Relaxed structures from a DFT study of iPrOH adsorbed on amorphous HfO2 with 6.7 OH per nm²

They can include metastable forms and reference structures, such as a clean host or a free molecule. Learned potentials proposed many of the starting structures, and made any amorphous part.

A slab (C3H22Hf28O64), relaxed in r2SCAN+rVV10 with the first 49 atoms held:
117
Lattice="11.0452 0 0 -0.3012 10.8186 0 0 0 34" pbc="T T F"
H 3.936 6.808 5
O 4.146 7.473 5.655
H 0.503 1.544 6.021
H 2.618 3.776 6.006
O 1.034 0.885 6.479
O 1.971 3.436 6.627
H 6.892 8.544 6.691
O 1.544 9.102 6.869
O 9.528 8.735 7.066
Hf 3.057 7.979 7.209
H 4.377 10.627 7.22
O 2.018 6.307 7.3
O 4.565 9.685 7.311
O 6.901 8.257 7.61
Hf -0.088 9.996 7.559
O 10.165 4.413 7.75
Hf 2.333 1.742 7.914
O 4.261 1.958 7.916
Hf 1.026 4.792 7.981
H 6.879 6.044 7.958
O 9.872 0.572 8.287
O 6.962 5.309 8.578
O 7.571 2.533 8.751
Hf 8.725 8.243 8.782
O 1.72 0.124 8.932
Hf 5.617 9.168 9.042
O 1.548 3.061 9.13
Hf 8.717 4.309 9.109
O 3.958 7.954 9.117
Hf 5.618 2.347 9.356
O 9.403 6.454 9.389
O 10.53 9.066 9.431
O 5.564 0.263 9.567
Hf 8.797 1.012 9.78
O 7.66 9.826 9.836
O 0.983 5.385 9.872
O 5.046 4.194 9.951
O 6.887 7.56 9.973
O 9.74 2.813 10.215
Hf 6.206 5.764 10.69
O 1.466 8.172 10.661
Hf 0.733 10.249 10.7
Hf -0.152 6.857 10.828
Hf 0.517 3.438 10.92
O 7.726 4.499 10.956
O 4.279 2.079 11.061
O 6.846 1.814 11.203
Hf 3.387 7.977 11.179
O 5.192 9.052 11.168
O 9.971 0.156 11.243
O 0.989 1.478 11.337
O 4.177 6.113 11.331
O 2.793 10.163 11.544
Hf 5.178 0.3 11.639
O 10.291 5.041 11.588
Hf 4.029 3.999 11.767
O 9.4 8.091 11.796
Hf 7.374 8.719 11.764
O 2.09 3.88 12.16
O 6.735 6.893 12.475
O 6.682 10.468 12.547
Hf 7.482 3.119 12.604
O 5.777 4.246 12.608
O 0.445 9.896 12.723
O 0.389 6.865 12.919
Hf 10.778 1.056 12.968
O 8.85 1.705 13.218
O -0.078 3.153 13.199
O 3.014 8.107 13.248
O 4.386 0.189 13.506
Hf 10.223 5.148 13.572
Hf 10.152 8.583 13.748
Hf 2.236 10.076 13.743
O 8.288 4.67 13.823
H 5.811 4.841 13.931
O 7.95 8.761 13.861
O 3.203 5.208 14.018
O 1.551 1.228 14.072
O 6.556 1.901 14.136
Hf 7.944 0.144 14.237
Hf 1.859 3.314 14.15
O 3.893 2.864 14.291
Hf 7.413 6.69 14.378
Hf 1.925 6.799 14.377
O 9.654 10.51 14.383
O 9.453 6.822 14.622
O 0.739 5.033 14.817
O 5.895 5.277 14.855
O 0.983 8.611 14.863
Hf 4.904 1.3 15.079
H 10.167 2.514 15.449
O 6.091 10.593 15.618
O 3.076 10.665 15.697
H 7.79 2.263 15.799
Hf 4.18 4.66 15.79
O 6.599 7.633 15.944
H 5.987 9.654 15.862
O 8.432 1.588 16.076
O 2.336 3.579 16.248
O 2.943 6.436 16.179
C 9.678 2.263 16.4
H 2.46 10.699 16.433
H 6.016 7.121 16.526
H 10.71 0.391 16.607
O 5.042 2.783 16.611
H 1.676 4.189 16.598
H 8.696 4.181 16.559
H 3.152 6.897 16.995
C 9.36 3.541 17.148
C 10.539 1.3 17.183
H 10.272 4.106 17.344
H 0.461 1.765 17.388
H 5.235 2.754 17.549
O 4.902 5.505 17.491
H 5.666 5.169 17.961
H 10.058 1.046 18.129
H 8.879 3.312 18.103

A slab (C3H22Hf28O64), relaxed in r2SCAN+rVV10 with the first 49 atoms held:
117
Lattice="11.0452 0 0 -0.3012 10.8186 0 0 0 34" pbc="T T F"
H 3.936 6.808 5
O 4.146 7.473 5.655
H 0.503 1.544 6.021
H 2.618 3.776 6.006
O 1.034 0.885 6.479
O 1.971 3.436 6.627
H 6.892 8.544 6.691
O 1.544 9.102 6.869
O 9.528 8.735 7.066
Hf 3.057 7.979 7.209
H 4.377 10.627 7.22
O 2.018 6.307 7.3
O 4.565 9.685 7.311
O 6.901 8.257 7.61
Hf -0.088 9.996 7.559
O 10.165 4.413 7.75
Hf 2.333 1.742 7.914
O 4.261 1.958 7.916
Hf 1.026 4.792 7.981
H 6.879 6.044 7.958
O 9.872 0.572 8.287
O 6.962 5.309 8.578
O 7.571 2.533 8.751
Hf 8.725 8.243 8.782
O 1.72 0.124 8.932
Hf 5.617 9.168 9.042
O 1.548 3.061 9.13
Hf 8.717 4.309 9.109
O 3.958 7.954 9.117
Hf 5.618 2.347 9.356
O 9.403 6.454 9.389
O 10.53 9.066 9.431
O 5.564 0.263 9.567
Hf 8.797 1.012 9.78
O 7.66 9.826 9.836
O 0.983 5.385 9.872
O 5.046 4.194 9.951
O 6.887 7.56 9.973
O 9.74 2.813 10.215
Hf 6.206 5.764 10.69
O 1.466 8.172 10.661
Hf 0.733 10.249 10.7
Hf -0.152 6.857 10.828
Hf 0.517 3.438 10.92
O 7.726 4.499 10.956
O 4.279 2.079 11.061
O 6.846 1.814 11.203
Hf 3.387 7.977 11.179
O 5.192 9.052 11.168
O 9.966 0.167 11.261
O 0.985 1.483 11.341
O 4.172 6.115 11.33
Hf 5.169 0.3 11.634
O 10.296 5.04 11.595
O 2.798 10.175 11.552
Hf 4.014 3.998 11.738
O 9.414 8.102 11.781
Hf 7.386 8.679 11.758
O 2.083 3.875 12.167
O 6.784 6.858 12.483
O 6.691 10.452 12.493
Hf 7.475 3.141 12.614
O 5.752 4.246 12.585
O 0.456 9.911 12.732
O 0.393 6.875 12.915
Hf 10.79 1.071 12.991
O 8.859 1.734 13.246
O -0.076 3.163 13.24
O 3.012 8.107 13.244
O 4.423 0.176 13.524
Hf 10.192 5.163 13.579
Hf 10.15 8.608 13.742
O 8.269 4.683 13.806
H 5.711 4.949 13.83
O 7.977 8.787 13.843
Hf 2.253 10.093 13.754
O 3.158 5.189 14.041
Hf 7.917 0.143 14.137
O 1.575 1.233 14.075
O 6.566 1.89 14.099
Hf 1.845 3.339 14.169
O 3.891 2.864 14.343
Hf 1.908 6.809 14.364
O 9.639 10.541 14.402
Hf 7.367 6.744 14.467
O 9.444 6.863 14.595
O 0.708 5.067 14.844
O 5.782 5.364 14.765
O 0.994 8.616 14.876
Hf 4.949 1.306 15.099
O 6.092 7.986 15.486
H 5.228 7.616 15.697
O 3.12 10.66 15.707
O 6.225 10.677 15.669
Hf 4.188 4.62 15.776
H 6.073 9.692 15.761
H 8.103 3.396 15.989
O 3.047 6.494 16.168
O 2.314 3.624 16.27
H 2.505 10.734 16.442
H 9.628 5.36 16.487
O 5.024 2.774 16.616
H 1.634 4.226 16.592
O 7.694 5.926 16.57
C 8.434 3.641 16.999
H 6.821 5.639 16.958
H 2.97 6.965 16.999
C 8.764 5.118 17.11
H 9.313 3.04 17.243
H 5.465 2.937 17.452
O 5.197 5.258 17.474
H 7.643 3.375 17.707
H 5.014 6.087 17.918
C 9.039 5.553 18.537
H 9.28 6.615 18.574
H 9.875 4.987 18.952
H 8.161 5.371 19.163

A slab (C3H22Hf28O64), relaxed in r2SCAN+rVV10 with the first 49 atoms held:
117
Lattice="11.0452 0 0 -0.3012 10.8186 0 0 0 34" pbc="T T F"
H 3.936 6.808 5
O 4.146 7.473 5.655
H 0.503 1.544 6.021
H 2.618 3.776 6.006
O 1.034 0.885 6.479
O 1.971 3.436 6.627
H 6.892 8.544 6.691
O 1.544 9.102 6.869
O 9.528 8.735 7.066
Hf 3.057 7.979 7.209
H 4.377 10.627 7.22
O 2.018 6.307 7.3
O 4.565 9.685 7.311
O 6.901 8.257 7.61
Hf -0.088 9.996 7.559
O 10.165 4.413 7.75
Hf 2.333 1.742 7.914
O 4.261 1.958 7.916
Hf 1.026 4.792 7.981
H 6.879 6.044 7.958
O 9.872 0.572 8.287
O 6.962 5.309 8.578
O 7.571 2.533 8.751
Hf 8.725 8.243 8.782
O 1.72 0.124 8.932
Hf 5.617 9.168 9.042
O 1.548 3.061 9.13
Hf 8.717 4.309 9.109
O 3.958 7.954 9.117
Hf 5.618 2.347 9.356
O 9.403 6.454 9.389
O 10.53 9.066 9.431
O 5.564 0.263 9.567
Hf 8.797 1.012 9.78
O 7.66 9.826 9.836
O 0.983 5.385 9.872
O 5.046 4.194 9.951
O 6.887 7.56 9.973
O 9.74 2.813 10.215
Hf 6.206 5.764 10.69
O 1.466 8.172 10.661
Hf 0.733 10.249 10.7
Hf -0.152 6.857 10.828
Hf 0.517 3.438 10.92
O 7.726 4.499 10.956
O 4.279 2.079 11.061
O 6.846 1.814 11.203
Hf 3.387 7.977 11.179
O 5.192 9.052 11.168
O 9.964 0.162 11.249
O 0.988 1.48 11.34
O 4.175 6.113 11.332
O 2.789 10.164 11.54
Hf 5.184 0.301 11.639
O 10.294 5.041 11.59
Hf 4.03 3.994 11.776
O 9.4 8.092 11.799
Hf 7.374 8.719 11.764
O 2.084 3.892 12.159
O 6.733 6.897 12.477
O 6.682 10.465 12.544
Hf 7.48 3.117 12.611
O 5.783 4.26 12.602
O 0.446 9.897 12.721
O 0.39 6.866 12.921
Hf 10.776 1.056 12.972
O -0.083 3.155 13.21
O 3.01 8.111 13.249
O 8.85 1.711 13.256
O 4.386 0.166 13.505
Hf 10.223 5.153 13.573
Hf 10.149 8.588 13.749
Hf 2.233 10.073 13.743
O 8.288 4.686 13.806
H 5.822 4.843 13.917
O 7.946 8.763 13.865
O 3.201 5.229 14.014
O 1.548 1.236 14.076
O 6.533 1.89 14.095
Hf 1.852 3.318 14.14
Hf 7.936 0.144 14.241
O 3.894 2.884 14.222
Hf 7.419 6.694 14.378
Hf 1.917 6.807 14.379
O 9.657 10.509 14.369
O 9.458 6.827 14.627
O 0.737 5.032 14.827
O 5.905 5.271 14.849
O 0.982 8.617 14.866
Hf 4.891 1.327 15.043
H 9.871 2.501 15.438
O 6.073 10.625 15.646
O 3.068 10.687 15.695
Hf 4.185 4.679 15.768
H 5.946 9.687 15.88
O 6.601 7.626 15.951
O 8.501 1.217 16.198
O 2.36 3.58 16.238
O 2.948 6.443 16.179
C 9.497 2.253 16.436
H 8 3.799 16.385
H 2.441 10.744 16.42
H 6.026 7.11 16.536
O 5.023 2.773 16.616
H 1.7 4.199 16.574
H 11.001 0.773 16.797
H 7.732 1.346 16.764
C 8.821 3.472 17.027
H 3.154 6.896 17
H 9.537 4.292 17.117
C 10.604 1.666 17.282
H 0.373 2.383 17.401
O 4.898 5.494 17.488
H 4.827 2.712 17.553
H 5.665 5.109 17.916
H 8.438 3.25 18.029
H 10.226 1.397 18.272

A slab (C3H22Hf28O64), relaxed in r2SCAN+rVV10 with the first 49 atoms held:
117
Lattice="11.0452 0 0 -0.3012 10.8186 0 0 0 34" pbc="T T F"
H 3.936 6.808 5
O 4.146 7.473 5.655
H 0.503 1.544 6.021
H 2.618 3.776 6.006
O 1.034 0.885 6.479
O 1.971 3.436 6.627
H 6.892 8.544 6.691
O 1.544 9.102 6.869
O 9.528 8.735 7.066
Hf 3.057 7.979 7.209
H 4.377 10.627 7.22
O 2.018 6.307 7.3
O 4.565 9.685 7.311
O 6.901 8.257 7.61
Hf -0.088 9.996 7.559
O 10.165 4.413 7.75
Hf 2.333 1.742 7.914
O 4.261 1.958 7.916
Hf 1.026 4.792 7.981
H 6.879 6.044 7.958
O 9.872 0.572 8.287
O 6.962 5.309 8.578
O 7.571 2.533 8.751
Hf 8.725 8.243 8.782
O 1.72 0.124 8.932
Hf 5.617 9.168 9.042
O 1.548 3.061 9.13
Hf 8.717 4.309 9.109
O 3.958 7.954 9.117
Hf 5.618 2.347 9.356
O 9.403 6.454 9.389
O 10.53 9.066 9.431
O 5.564 0.263 9.567
Hf 8.797 1.012 9.78
O 7.66 9.826 9.836
O 0.983 5.385 9.872
O 5.046 4.194 9.951
O 6.887 7.56 9.973
O 9.74 2.813 10.215
Hf 6.206 5.764 10.69
O 1.466 8.172 10.661
Hf 0.733 10.249 10.7
Hf -0.152 6.857 10.828
Hf 0.517 3.438 10.92
O 7.726 4.499 10.956
O 4.279 2.079 11.061
O 6.846 1.814 11.203
Hf 3.387 7.977 11.179
O 5.192 9.052 11.168
O 9.978 0.168 11.248
O 1 1.49 11.344
O 4.182 6.122 11.343
Hf 5.15 0.294 11.634
O 10.286 5.045 11.605
O 2.795 10.187 11.551
Hf 7.389 8.703 11.742
Hf 4.039 3.967 11.812
O 9.415 8.106 11.794
O 2.076 3.967 12.147
O 6.768 6.894 12.473
O 6.696 10.466 12.485
Hf 7.497 3.139 12.575
O 5.814 4.302 12.586
O 0.456 9.915 12.731
O 0.389 6.878 12.928
Hf 10.792 1.066 12.983
O 8.863 1.73 13.231
O -0.065 3.159 13.209
O 3.006 8.124 13.249
O 4.462 0.11 13.534
Hf 10.236 5.16 13.592
Hf 10.16 8.616 13.754
O 7.947 8.786 13.84
Hf 2.258 10.1 13.765
O 8.303 4.655 13.888
H 5.797 4.936 13.865
O 3.885 2.833 13.965
Hf 7.903 0.156 14.139
O 1.556 1.238 14.078
O 6.568 1.91 14.057
Hf 1.874 3.331 14.115
O 3.215 5.259 14.059
Hf 1.913 6.825 14.381
Hf 7.425 6.756 14.4
O 9.624 10.537 14.389
O 9.467 6.85 14.623
O 0.755 5.028 14.829
O 5.875 5.383 14.791
O 0.99 8.649 14.867
Hf 4.894 1.433 15.008
H 9.572 2.407 15.529
H 7.845 4.103 15.603
O 3.102 10.796 15.702
O 6.21 10.797 15.69
Hf 4.217 4.827 15.821
O 6.637 7.713 15.954
H 6.081 9.884 16.005
O 2.513 3.51 16.176
O 2.881 6.51 16.221
H 2.78 0.099 16.424
O 5.184 2.993 16.431
C 9.486 2.357 16.618
H 6.126 3.19 16.637
O 7.717 4.017 16.572
H 6.061 7.211 16.556
H 1.823 3.971 16.669
H 8.791 1.553 16.882
H 9.7 4.475 16.907
H 10.468 2.1 17.024
H 3.071 7.025 17.008
C 8.982 3.681 17.164
O 4.986 5.753 17.436
H 5.76 5.34 17.832
C 8.774 3.659 18.662
H 8.037 2.895 18.925
H 8.415 4.626 19.014
H 9.706 3.427 19.177
